Relaxed structures: amorphous SiO2/HfO2 with an oxide layer of 50% Ge and 50% Po

Each slab has the added oxide between SiO2 below and HfO2 above. Learned potentials melted, quenched and relaxed it. DFT then relaxed only its middle, for up to 12 steps.

A slab (Ge4Hf24O112Po4Si24), relaxed in r2SCAN:
168
Lattice="10.5 0 0 0 10.5 0 0 0 29" pbc="T T F"
O 9.89 1.242 5.01
O 2.17 0.05 5.051
O 4.675 0.869 5.076
O 7.197 1.579 5.253
O 4.207 8.718 5.413
O 5.341 3.475 5.531
Si 0.76 0.581 5.704
Si 3.661 10.243 5.681
Si 5.706 1.906 5.796
O 4.379 6.017 5.79
O 2.787 3.875 5.893
Si 8.631 1.666 6.004
Si 4.265 4.461 6.245
Si 4.683 7.5 6.403
O 0.191 9.733 6.41
O 1.183 1.843 6.629
O 8.65 3.185 6.593
O 0.354 4.46 6.561
O 6.298 7.531 6.665
Si 1.56 3.396 6.84
O 8.454 5.859 6.968
O 8.646 0.603 7.246
Si 9.352 4.511 7.196
O 3.704 10.429 7.306
O 5.608 1.663 7.413
O 8.622 8.437 7.549
Si 7.62 7.162 7.552
Si 9.533 9.768 7.553
O 3.813 7.754 7.759
O 4.452 4.374 7.87
Si 4.726 0.668 8.336
O 2.054 3.38 8.385
O 9.582 4.357 8.793
Si 3.224 4.375 8.986
O 7.044 6.777 8.99
O 10.199 10.023 8.969
O 5.886 10.164 8.99
O 2.587 5.872 9.069
Si 3.246 7.341 9.229
O 3.988 1.334 9.593
O 2.126 8.289 9.957
O 9.94 1.957 10.122
Si 9.718 3.579 10.21
O 4.583 7.243 10.172
Si 9.778 0.352 10.292
Si 6.202 7.116 10.313
Si 6.65 10.072 10.445
O 3.778 4.079 10.473
O 8.176 0.114 10.559
O 0.51 4.258 10.898
O 6.724 8.522 10.894
O 8.347 3.895 11.023
Si 4.101 0.849 11.161
O 6.523 5.924 11.314
Si 1.73 9.204 11.304
O 0.365 10.125 11.29
O 3.046 10.168 11.362
O 5.621 0.333 11.451
Si 7.165 4.559 11.887
O 5.939 3.514 11.957
Si 4.327 3.596 11.952
O 3.756 2.085 12.104
Po 1.332 4.636 12.723
O 1.797 8.341 12.676
O 0.755 2.717 13.145
O 3.684 4.469 13.135
O 7.69 4.957 13.35
Po 4.107 8.348 13.3
O 10.237 5.722 13.402
O 6.108 8.12 13.846
O 3.93 10.183 14.017
Si 8.83 5.729 14.179
O 8.559 7.377 14.3
O 9.988 10.192 14.817
Ge 0.598 2.582 14.912
O 3.614 7.184 14.857
Si 7.227 8.059 14.96
O 1.534 4.148 15.111
Po 0.401 8.521 15.217
O 9.465 2.301 15.3
O 4.107 2.358 15.375
O 8.86 5.152 15.649
O 7.504 9.46 15.732
Hf 3.448 0.501 15.831
Po 3.572 4.208 15.806
O 2.158 9.307 15.845
O 1.552 1.564 15.987
O 6.943 1.613 16.132
Hf 8.735 0.645 16.235
O 6.049 4.364 16.279
O 6.87 7.21 16.334
O 4.727 9.461 16.503
Hf 3.402 7.822 16.796
Si 6.611 2.971 16.895
O 1.964 6.466 17.021
Hf 7.721 5.521 17.235
O 10.372 8.894 17.182
Hf 6.395 9.009 17.58
O 7.979 3.458 17.677
O 2.796 3.719 17.699
O 3.079 0.821 17.822
O 9.893 1.096 17.816
O 9.423 6.356 17.893
O 4.879 7.209 18.005
O 5.513 2.692 18.1
O 7.869 10.25 18.123
Hf 1.235 1.909 18.182
O 0.099 3.655 18.328
Hf 0.931 5.514 18.474
O 2.706 8.791 18.517
Ge 0.93 8.814 18.622
O 5.388 10.416 18.818
Ge 6.035 1.466 19.24
O 6.951 7.774 19.277
O 7.639 5.281 19.352
O 0.622 7.321 19.432
O 1.024 10.421 19.366
Hf 8.903 3.614 19.648
Hf 3.366 0.019 19.671
Hf 9.149 0.305 19.654
Hf 3.51 3.735 19.79
Hf 8.908 6.979 19.804
Ge 5.266 7.149 19.75
O 7.598 1.801 19.874
O 2.342 2.069 19.859
O 2.186 5.071 19.898
O 4.916 5.477 20.223
O 9.479 8.93 20.203
O 4.729 1.825 20.346
O 10.061 1.984 20.307
O 9.982 5.265 20.306
O 4.602 8.681 20.358
O 8.736 0.11 21.947
O 8.746 3.599 21.949
O 8.74 7.109 21.95
O 3.486 0.113 21.954
O 3.495 3.606 21.953
O 3.488 7.115 21.957
O 0.764 0.11 22.148
O 6.014 0.108 22.149
O 0.773 3.607 22.141
O 6.023 3.608 22.141
O 0.766 7.109 22.148
O 6.015 7.11 22.151
Hf 4.902 1.86 22.436
Hf 10.152 1.859 22.433
Hf 4.906 5.357 22.437
Hf 10.157 5.355 22.432
Hf 4.899 8.861 22.442
Hf 10.151 8.86 22.434
Hf 2.235 0.11 23.538
Hf 7.487 0.108 23.534
Hf 2.239 3.607 23.535
Hf 7.49 3.604 23.532
Hf 2.237 7.109 23.539
Hf 7.49 7.107 23.534
O 3.53 1.86 23.91
O 8.78 1.854 23.907
O 3.534 5.358 23.906
O 8.785 5.354 23.9
O 3.528 8.865 23.914
O 8.78 8.859 23.904
O 1.088 1.863 23.963
O 6.34 1.861 23.962
O 1.093 5.357 23.961
O 6.346 5.356 23.962
O 1.088 8.86 23.961
O 6.34 8.858 23.964

A slab (Ge4Hf24O112Po4Si24), relaxed in r2SCAN:
168
Lattice="10.5 0 0 0 10.5 0 0 0 30" pbc="T T F"
O 2.688 8.373 5.495
O 5.634 8.903 5.534
O 8.114 7.74 5.592
O 8.917 5.226 5.827
O 0.233 7.231 5.816
O 9.83 2.774 6.039
O 7.098 3.295 6.243
O 2.514 5.866 6.165
Si 4.132 8.754 6.197
O 1.936 1.716 6.315
Si 9.237 6.753 6.255
Si 1.753 7.309 6.342
Si 7.04 8.724 6.339
O 4.581 2.198 6.504
Si 8.638 3.799 6.54
O 4.945 4.82 6.485
O 7.721 10.191 6.558
O 3.812 10.216 6.804
O 10.269 0.332 6.911
Si 0.407 1.832 6.866
Si 5.612 3.394 6.908
Si 3.354 1.25 7.016
Si 3.883 5.871 7.06
O 4.424 7.41 7.085
Si 8.854 0.055 7.67
O 9.16 6.843 7.878
O 6.888 8.104 7.86
O 1.863 7.658 7.962
O 8.757 3.938 8.167
O 0.353 2.418 8.405
O 8.46 1.379 8.52
O 5.71 3.415 8.513
O 3.043 1.366 8.584
O 3.432 5.638 8.615
Si 8.254 7.881 8.732
O 9.001 9.326 8.715
Si 9.342 2.672 8.998
Si 2.546 6.866 9.24
Si 2.49 1.732 10.044
Si 5.783 3.998 10.045
O 3.387 8.004 10.03
O 2.056 3.278 10.138
O 6.637 5.388 10.075
O 7.906 7.59 10.246
O 1.783 5.986 10.39
O 1.192 0.898 10.569
O 9.524 2.547 10.613
O 6.592 2.842 10.848
O 4.432 4.411 10.833
O 3.722 1.412 11.043
Si 6.87 6.657 11.049
Ge 2.713 4.589 11.057
Si 0.041 1.578 11.506
O 5.5 7.406 11.464
Si 4.014 8.017 11.525
O 9.68 0.282 12.072
O 3.989 9.503 12.137
Si 4.325 0.573 12.263
O 0.827 8.626 12.347
O 5.922 0.732 12.402
O 7.7 6.348 12.391
O 3.052 7.14 12.509
Po 7.189 2.308 12.738
O 2.388 4.392 12.736
O 0.566 2.374 12.777
Si 10.184 9.567 13.005
O 9.175 4.168 13.117
Si 1.588 7.408 13.172
O 6.659 4.224 13.307
O 0.529 6.203 13.348
Si 7.95 5.158 13.399
O 8.842 8.717 13.432
O 3.675 1.167 13.672
Hf 0.642 4.188 13.678
O 0.369 10.089 14.407
O 6.265 2.201 14.714
O 1.911 7.942 14.722
O 8.188 5.848 14.864
Ge 4.801 1.348 14.976
Po 8.609 7.795 15.206
O 6.637 8.111 15.198
Si 1.41 9.32 15.416
O 0.779 4.256 15.7
O 5.248 10.274 15.653
O 2.681 10.134 15.959
O 8.265 10.253 16.104
O 3.969 2.14 16.415
O 0.784 1.339 16.633
Po 5.465 7.077 16.703
O 0.45 8.974 16.739
Ge 6.624 10.297 16.712
O 5.991 4.591 17.198
O 3.182 4.725 17.182
Hf 9.893 0.146 17.307
Ge 4.507 3.662 17.328
Hf 2.491 0.898 17.491
O 7.312 6.717 17.472
O 6.572 1.32 17.619
Hf 1.132 4.33 17.568
O 6.183 8.921 17.764
O 9.648 4.14 18.35
O 2.145 2.711 18.48
O 4.283 7.011 18.464
Hf 7.755 4.97 18.613
O 1.197 6.059 18.728
O 8.768 9.459 18.681
O 3.571 10.065 18.671
O 9.78 1.401 18.853
O 4.771 2.819 18.934
Po 2.009 8.263 18.924
O 1.014 10.195 18.993
Si 6.233 1.97 19.067
O 8.985 6.59 19.113
Hf 7.478 8.008 19.322
O 7.387 3.057 19.402
O 6.507 5.977 19.859
O 6.013 0.818 20.141
Hf 9.479 2.865 20.201
Hf 2.751 3.095 20.346
Hf 9.825 9.968 20.348
O 0.843 3.903 20.419
Hf 10.397 6.002 20.351
Hf 4.72 6.577 20.387
O 0.532 8.044 20.357
O 5.796 8.406 20.438
Hf 4.544 10.042 20.414
O 3.245 8.207 20.725
O 8.781 4.736 20.824
O 3.519 4.878 20.798
O 3.207 1.22 20.905
O 8.82 1.125 21.014
O 8.54 8.47 20.952
O 4.613 2.993 22.532
O 9.864 2.986 22.534
O 4.619 6.486 22.532
O 9.868 6.488 22.531
O 4.618 9.984 22.534
O 9.867 9.985 22.533
O 2.088 2.986 22.729
O 7.338 2.987 22.728
O 2.094 6.489 22.723
O 7.343 6.488 22.731
O 2.091 9.987 22.729
O 7.341 9.986 22.725
Hf 3.204 1.237 23.018
Hf 8.455 1.237 23.018
Hf 3.207 4.738 23.016
Hf 8.455 4.737 23.017
Hf 3.21 8.238 23.017
Hf 8.46 8.237 23.019
Hf 0.618 2.986 24.118
Hf 5.867 2.987 24.115
Hf 0.625 6.487 24.113
Hf 5.872 6.487 24.117
Hf 0.622 9.985 24.117
Hf 5.875 9.985 24.116
O 1.768 1.236 24.545
O 4.578 1.243 24.486
O 7.018 1.235 24.541
O 9.827 1.238 24.491
O 1.768 4.737 24.539
O 4.575 4.74 24.492
O 7.017 4.736 24.542
O 9.828 4.74 24.488
O 1.775 8.235 24.54
O 4.583 8.236 24.492
O 7.024 8.238 24.543
O 9.834 8.238 24.491

A slab (Ge4Hf24O112Po4Si24), relaxed in r2SCAN:
168
Lattice="10.5 0 0 0 10.5 0 0 0 30" pbc="T T F"
O 8.064 9.692 5.455
O 6.904 7.275 5.696
O 8.141 2.042 5.896
O 1.685 6.778 5.966
O 9.667 7.594 5.971
O 1.143 9.414 5.96
O 4.306 6.373 6.093
Si 8.178 8.204 6.16
O 1.596 1.596 6.274
O 2.412 4.269 6.334
Si 8.206 0.493 6.45
Si 0.683 7.931 6.494
O 10.346 3.455 6.649
Si 2.838 5.842 6.62
Si 5.647 7.048 6.748
Si 0.858 0.258 6.842
Si 1.409 3.101 6.907
O 9.749 0.4 6.964
Si 8.802 3.103 6.973
O 8.108 4.556 7.148
O 6.993 0.261 7.545
O 5.395 8.51 7.478
O 7.948 8.412 7.781
O 6.148 6.028 7.897
O 0.767 7.976 8.124
O 2.857 6.079 8.214
Si 6.639 9.309 8.213
O 8.52 2.298 8.369
O 1.36 10.481 8.365
O 1.627 2.932 8.494
Si 7.375 5.182 8.465
O 3.948 1.332 9.071
Si 0.899 9.18 9.215
Si 2.9 2.527 9.443
O 3.806 3.89 9.409
O 6.852 3.969 9.399
O 8.291 6.032 9.508
Si 3.046 5.313 9.613
O 5.895 9.719 9.589
Si 7.612 2.564 9.72
Si 5.12 0.612 10.001
O 10.06 9.589 9.965
O 6.359 1.628 10.174
O 2.132 9.032 10.341
O 1.733 4.969 10.532
O 3.897 6.316 10.481
O 2.148 2.405 10.899
O 8.72 2.515 10.907
Si 7.842 6.641 10.946
O 6.262 6.923 10.957
O 8.441 8.081 11.101
O 4.19 0.188 11.27
Si 9.354 9.333 11.405
Si 4.821 6.896 11.617
Si 3.109 9.5 11.566
Si 1.914 3.816 11.684
O 8.358 0.068 11.769
O 4.116 8.283 12.056
Si 9.016 1.515 12.174
O 8.26 5.742 12.232
O 3.295 3.999 12.496
O 10.424 8.935 12.534
O 0.037 1.132 12.556
O 0.747 4.057 12.794
O 4.881 6.037 12.994
O 2.352 9.797 12.989
O 5.753 3.496 13.053
O 8.284 2.25 13.42
Si 4.526 4.497 13.368
O 1.979 6.257 13.676
Ge 0.5 10.203 13.697
Si 8.395 6.051 13.827
Si 0.838 5.15 13.999
Ge 7.113 3.286 14.133
O 7.911 7.561 14.182
O 9.928 5.831 14.29
Po 2.785 7.967 14.53
O 7.533 4.917 14.615
O 9.402 10.174 14.621
O 1.269 0.933 14.843
O 4.203 4.444 14.959
O 1.103 8.775 15.037
Ge 8.428 8.878 15.25
O 1.367 4.418 15.401
O 6.54 2.382 15.504
O 7.091 9.964 15.707
Po 4.671 0.284 15.902
O 9.213 2.753 16.045
Ge 2.945 4.915 16.064
Po 0.521 1.907 16.412
O 3.036 6.656 16.402
O 4.207 8.859 16.385
Hf 7.744 1.243 16.617
O 9.012 8.035 16.669
O 9.671 0.536 17.194
O 3.249 0.848 17.23
O 5.814 0.779 17.453
O 3.188 4.025 17.505
Hf 4.048 7.723 18.226
O 7.903 6.079 18.501
O 7.824 2.11 18.552
Po 9.087 4.405 18.598
Hf 9.121 7.891 18.594
O 7.99 9.63 18.742
O 5.32 6.108 18.756
O 0.082 2.381 18.932
O 10.442 6.031 18.899
O 5.332 9.19 18.916
Hf 4.231 0.505 19.018
O 2.895 9.092 19.145
O 0.009 9.388 19.079
O 4.96 2.538 19.192
Hf 4.14 4.46 19.211
Hf 9.327 0.648 19.285
O 2.892 6.345 19.286
O 2.587 0.942 20.134
Hf 6.655 2.402 20.348
O 7.914 4.17 20.253
Hf 6.709 6.114 20.345
O 2.606 4.053 20.394
Hf 1.321 5.864 20.411
O 8.033 7.722 20.413
Hf 6.742 9.39 20.401
Hf 1.446 9.54 20.412
Hf 1.336 2.5 20.486
O 7.903 0.758 20.727
O 5.409 0.61 20.812
O 0.176 0.699 20.93
O 0.143 4.217 20.916
O 5.497 4.36 20.872
O 0.669 7.703 20.935
O 5.536 7.678 20.978
O 1.409 2.463 22.554
O 6.664 2.46 22.562
O 1.413 5.959 22.554
O 6.664 5.953 22.559
O 1.409 9.456 22.553
O 6.658 9.463 22.561
O 4.134 2.459 22.747
O 9.379 9.459 22.745
O 9.385 2.463 22.758
O 4.137 5.959 22.756
O 9.385 5.963 22.751
O 4.133 9.462 22.756
Hf 5.249 0.711 23.045
Hf 10.495 0.709 23.034
Hf 0 4.213 23.039
Hf 5.251 4.208 23.042
Hf 5.247 7.71 23.042
Hf 10.498 7.713 23.036
Hf 2.661 2.459 24.138
Hf 7.913 2.46 24.149
Hf 2.661 5.958 24.142
Hf 7.914 5.96 24.144
Hf 2.658 9.459 24.14
Hf 7.912 9.459 24.142
O 1.362 0.709 24.506
O 6.615 0.713 24.521
O 1.363 4.215 24.517
O 6.616 4.209 24.52
O 1.366 7.711 24.511
O 6.618 7.709 24.512
O 3.803 0.714 24.566
O 9.057 0.705 24.562
O 3.805 4.205 24.561
O 9.059 4.215 24.567
O 3.807 7.709 24.566
O 9.06 7.712 24.564

A slab (Ge4Hf24O112Po4Si24), relaxed in r2SCAN:
168
Lattice="10.5 0 0 0 10.5 0 0 0 30" pbc="T T F"
O 3.106 8.949 5.475
O 0.48 10.253 5.504
O 5.95 8.423 5.626
O 4.925 0.256 5.956
O 8.492 9.428 6.063
O 8.967 1.576 6.205
Si 4.584 9.181 6.153
Si 1.683 9.349 6.198
O 7.892 6.78 6.301
Si 9.61 0.079 6.383
Si 7.364 8.308 6.471
O 0.907 7.991 6.592
O 6.48 2.259 6.719
O 8.209 4.13 6.895
O 10.202 5.732 7.014
Si 8.014 2.541 7.127
Si 5.309 1.259 7.16
Si 8.597 5.654 7.245
O 3.987 2.076 7.528
O 2.145 10.183 7.51
Si 0.682 6.831 7.67
O 4.511 8.769 7.747
O 10.131 0.107 7.94
O 2.105 6.207 8.042
O 7.072 8.589 8.054
O 5.833 0.377 8.423
Si 1.116 0.447 8.503
O 1.533 2.036 8.488
O 8.243 2.182 8.698
Si 3.064 2.583 8.726
Si 5.747 9.278 8.693
O 3.358 4.165 8.794
O 8.265 6.064 8.795
O 0.012 7.313 9.075
Si 2.675 5.5 9.361
Si 9.122 7.016 9.802
O 1.332 10.23 9.929
O 3.476 1.917 10.141
O 8.413 8.399 10.195
Si 8.247 2.413 10.302
O 1.418 4.927 10.258
O 3.546 6.512 10.257
O 5.879 9.032 10.308
O 8.907 3.845 10.579
O 9.195 1.253 10.947
O 6.806 2.415 11.088
O 9.442 6.315 11.201
Si 7.209 8.689 11.231
Si 1.557 9.84 11.474
Si 3.131 1.934 11.721
O 2.423 8.473 11.711
Si 9.081 4.876 11.822
Si 3.212 7.028 11.786
Si 1.435 4.627 11.855
O 2.313 3.285 12.113
O 0.046 9.725 12.118
Si 9.233 0.226 12.195
O 2.32 0.602 12.155
O 6.995 7.441 12.211
O 7.826 9.879 12.18
Si 5.92 2.822 12.392
O 5.332 4.37 12.403
O 4.558 1.939 12.456
O 10.482 4.414 12.524
O 2.198 5.93 12.459
O 4.559 6.937 12.639
O 7.73 4.964 12.672
Ge 6.17 5.967 12.775
O 9.363 0.959 13.631
O 6.637 2.359 13.789
O 6.034 5.959 14.571
Po 3.69 4.51 14.74
O 9.119 6.439 14.746
O 2.762 2.714 14.832
Po 9.323 8.454 14.935
O 1.777 5.305 15.024
O 9.11 3.777 15.079
Hf 9.331 1.863 15.384
Si 6.172 2.215 15.353
O 5.334 0.817 15.718
O 5.251 3.453 15.798
Ge 9.047 5.21 15.986
O 7.558 8.275 16.003
O 2.421 0.11 16.147
O 3.118 7.838 16.129
O 0.379 8.057 16.077
O 7.518 1.983 16.231
Po 6.082 6.927 16.329
O 9.234 10.344 16.262
O 0.488 2.146 16.446
Hf 1.637 6.506 16.494
Po 2.427 2.049 16.755
O 3.663 5.303 16.78
O 7.497 5.489 16.951
O 10.431 5.364 17.086
Ge 2.965 9.256 17.099
Ge 5.598 0.318 17.378
O 4.624 9.373 17.668
Si 8.606 10.244 17.769
O 7.052 10.062 17.882
O 5.235 1.564 18.485
O 1.891 8.948 18.48
O 9.266 0.981 18.642
O 1.908 6.325 18.626
O 9.349 9.019 18.559
O 5.623 6.565 18.673
O 1.818 1.125 18.758
O 8.918 3.819 18.772
Hf 3.836 5.213 18.831
O 2.424 3.803 19.1
O 8.975 6.315 19.119
Hf 0.12 5.045 19.2
Hf 7.272 5.023 19.248
Hf 0.438 10.23 19.238
O 5.346 4.036 19.301
Hf 5.67 2.233 20.328
Hf 8.95 2.358 20.278
Hf 2.118 7.655 20.32
Hf 1.969 2.315 20.361
Hf 5.544 7.778 20.397
Hf 8.938 7.832 20.378
O 3.801 8.715 20.437
O 7.218 8.787 20.359
O 0.221 3.49 20.486
O 7.335 3.563 20.64
O 0.37 8.795 20.614
O 3.715 6.164 20.685
O 0.275 0.998 20.822
O 7.295 1.093 20.768
O 3.793 1.529 20.844
O 0.412 6.25 20.811
O 7.167 6.28 20.849
O 2.028 2.221 22.459
O 5.529 2.221 22.462
O 9.029 2.222 22.462
O 2.03 7.473 22.468
O 5.529 7.469 22.465
O 9.033 7.473 22.465
O 2.033 4.945 22.657
O 5.532 4.942 22.659
O 9.033 4.946 22.662
O 2.033 10.194 22.66
O 5.533 10.192 22.657
O 9.031 10.194 22.659
Hf 0.281 0.808 22.943
Hf 3.783 0.806 22.942
Hf 7.283 0.808 22.946
Hf 0.282 6.06 22.95
Hf 3.783 6.059 22.948
Hf 7.282 6.057 22.947
Hf 2.032 3.47 24.045
Hf 5.531 3.47 24.048
Hf 9.032 3.47 24.048
Hf 5.532 8.721 24.049
Hf 9.031 8.722 24.05
Hf 2.031 8.723 24.053
O 0.281 2.175 24.415
O 3.781 2.175 24.413
O 7.282 2.174 24.42
O 0.281 7.427 24.424
O 3.783 7.425 24.421
O 7.282 7.425 24.418
O 0.284 4.616 24.472
O 3.782 4.616 24.473
O 7.28 4.616 24.474
O 0.281 9.869 24.472
O 3.783 9.867 24.473
O 7.28 9.867 24.473

A slab (Ge4Hf24O112Po4Si24), relaxed in r2SCAN:
168
Lattice="10.5 0 0 0 10.5 0 0 0 29" pbc="T T F"
O 5.563 3.87 5.053
O 8.309 4.967 5.067
O 2.836 3.386 5.287
O 0.028 6.51 5.326
O 0.514 9.245 5.442
O 0.252 3.848 5.55
O 1.137 1.319 5.745
Si 7.028 4.199 5.754
Si 9.777 5.136 5.789
O 6.629 0.207 5.947
Si 4.324 3.213 5.929
O 9.182 0.542 5.966
O 7.637 2.713 5.963
Si 1.472 2.885 6.023
O 4.456 1.588 6.058
O 4.326 9.26 6.106
Si 0.607 7.782 6.156
Si 0.201 0.11 6.277
Si 5.103 0.162 6.499
Si 7.81 1.194 6.463
O 2.194 7.564 6.475
O 6.644 5.121 7.05
Si 3.623 8.075 7.045
O 4.559 6.758 7.259
O 4.365 4.037 7.351
O 9.522 5.233 7.376
O 10.154 7.907 7.48
O 1.792 2.909 7.615
Si 5.218 5.362 7.818
O 0.399 10.289 7.899
O 5.194 0.178 8.107
O 7.838 1.337 8.064
O 3.38 8.829 8.471
Si 10.381 8.952 8.712
Si 9.422 4.831 8.905
Si 1.748 3.492 9.136
O 8.241 3.772 9.07
O 0.312 4.165 9.349
Si 4.308 9.899 9.273
Si 7.833 2.26 9.403
O 2.941 4.541 9.374
O 5.278 5.646 9.383
O 9.116 9.548 9.562
O 3.218 0.411 9.85
O 9.123 6.142 9.808
O 0.571 7.947 9.809
O 6.432 2.452 10.203
Si 4.01 5.263 10.331
O 8.95 1.598 10.364
O 1.943 2.487 10.391
O 5.121 9.262 10.567
Si 10.172 6.951 10.742
Si 9.226 0.087 10.826
O 3.127 6.438 10.955
Si 2.98 1.439 11.054
O 4.827 4.393 11.41
Si 5.586 2.961 11.501
O 0.508 5.795 11.527
O 0.176 10.419 11.474
O 4.407 1.904 11.606
O 2.136 8.747 11.801
O 9.498 7.737 11.969
O 8.129 10.236 11.968
Si 5.398 8.749 12.109
Si 2.838 7.37 12.237
O 6.781 7.879 12.201
O 2.358 0.811 12.384
Si 1.385 10.025 12.478
O 4.347 7.673 12.71
Ge 8.244 8.672 12.717
O 6.499 3.038 12.853
O 9.059 3.992 12.979
O 5.376 9.879 13.274
Po 0.314 4.988 13.374
O 2.013 6.735 13.477
Po 7.303 4.732 13.768
O 3.856 3.791 13.974
O 1.102 9.783 14.023
O 8.605 8.736 14.396
O 9.378 6.04 14.507
O 1.414 2.686 14.612
Si 2.648 3.711 14.981
Ge 4.989 9.502 14.986
O 7.096 1.061 15.314
O 4.25 0.569 15.397
O 9.939 0.86 15.362
Po 5.349 2.263 15.373
O 1.875 5.109 15.368
Ge 9.268 7.565 15.519
O 3.584 8.529 15.475
Po 1.427 0.759 15.642
O 7.179 3.931 15.572
Hf 2.157 7.156 15.584
O 0.412 7.913 15.845
O 6.343 8.824 15.777
Ge 8.498 0.963 16.296
O 3.357 3.045 16.297
O 8.357 7.373 16.969
O 1.131 1.887 17.545
O 5.547 2.298 17.471
O 8.738 2.27 17.52
O 2.428 7.033 17.534
O 8.361 10.229 17.557
Hf 6.86 8.679 17.743
O 2.026 9.98 17.66
O 5.178 7.494 17.831
O 5.326 4.773 17.926
O 8.857 4.757 17.937
O 5.203 10.023 17.907
Hf 7.084 3.661 18.15
O 1.766 4.474 18.092
Hf 3.631 3.616 18.212
Hf 3.554 8.723 18.213
Hf 10.485 3.473 18.292
Hf 1.628 0.691 19.246
O 0.072 7.228 19.164
Hf 5.324 0.882 19.337
O 3.508 1.99 19.275
Hf 1.764 6.187 19.346
O 7.175 7.33 19.334
Hf 8.757 0.78 19.396
Hf 5.302 6.237 19.394
Hf 8.905 6.247 19.366
O 7.041 2.121 19.481
O 10.363 2.123 19.689
O 7.02 4.82 19.831
O 3.603 4.852 19.844
O 3.489 7.376 19.759
O 3.466 10.059 19.829
O 7.026 10.053 19.784
O 10.451 10.118 19.776
O 0.016 4.802 19.886
O 1.758 0.723 21.473
O 5.263 0.721 21.472
O 8.762 0.725 21.473
O 1.767 5.973 21.486
O 5.266 5.973 21.486
O 8.769 5.978 21.492
O 1.762 3.447 21.677
O 5.265 3.446 21.674
O 8.765 3.45 21.681
O 1.767 8.694 21.67
O 5.265 8.692 21.67
O 8.766 8.696 21.678
Hf 0.015 4.564 21.974
Hf 3.515 4.562 21.966
Hf 7.015 4.564 21.971
Hf 0.017 9.812 21.954
Hf 3.516 9.81 21.952
Hf 7.014 9.809 21.956
Hf 1.762 1.972 23.061
Hf 5.263 1.972 23.059
Hf 8.762 1.972 23.062
Hf 1.768 7.227 23.068
Hf 5.266 7.225 23.069
Hf 8.768 7.229 23.074
O 0.01 0.677 23.429
O 3.513 0.679 23.424
O 7.012 0.677 23.429
O 0.023 5.931 23.449
O 3.518 5.93 23.441
O 7.016 5.93 23.446
O 0.013 3.118 23.495
O 3.513 3.119 23.49
O 7.012 3.119 23.494
O 0.02 8.375 23.488
O 3.516 8.375 23.489
O 7.014 8.373 23.49
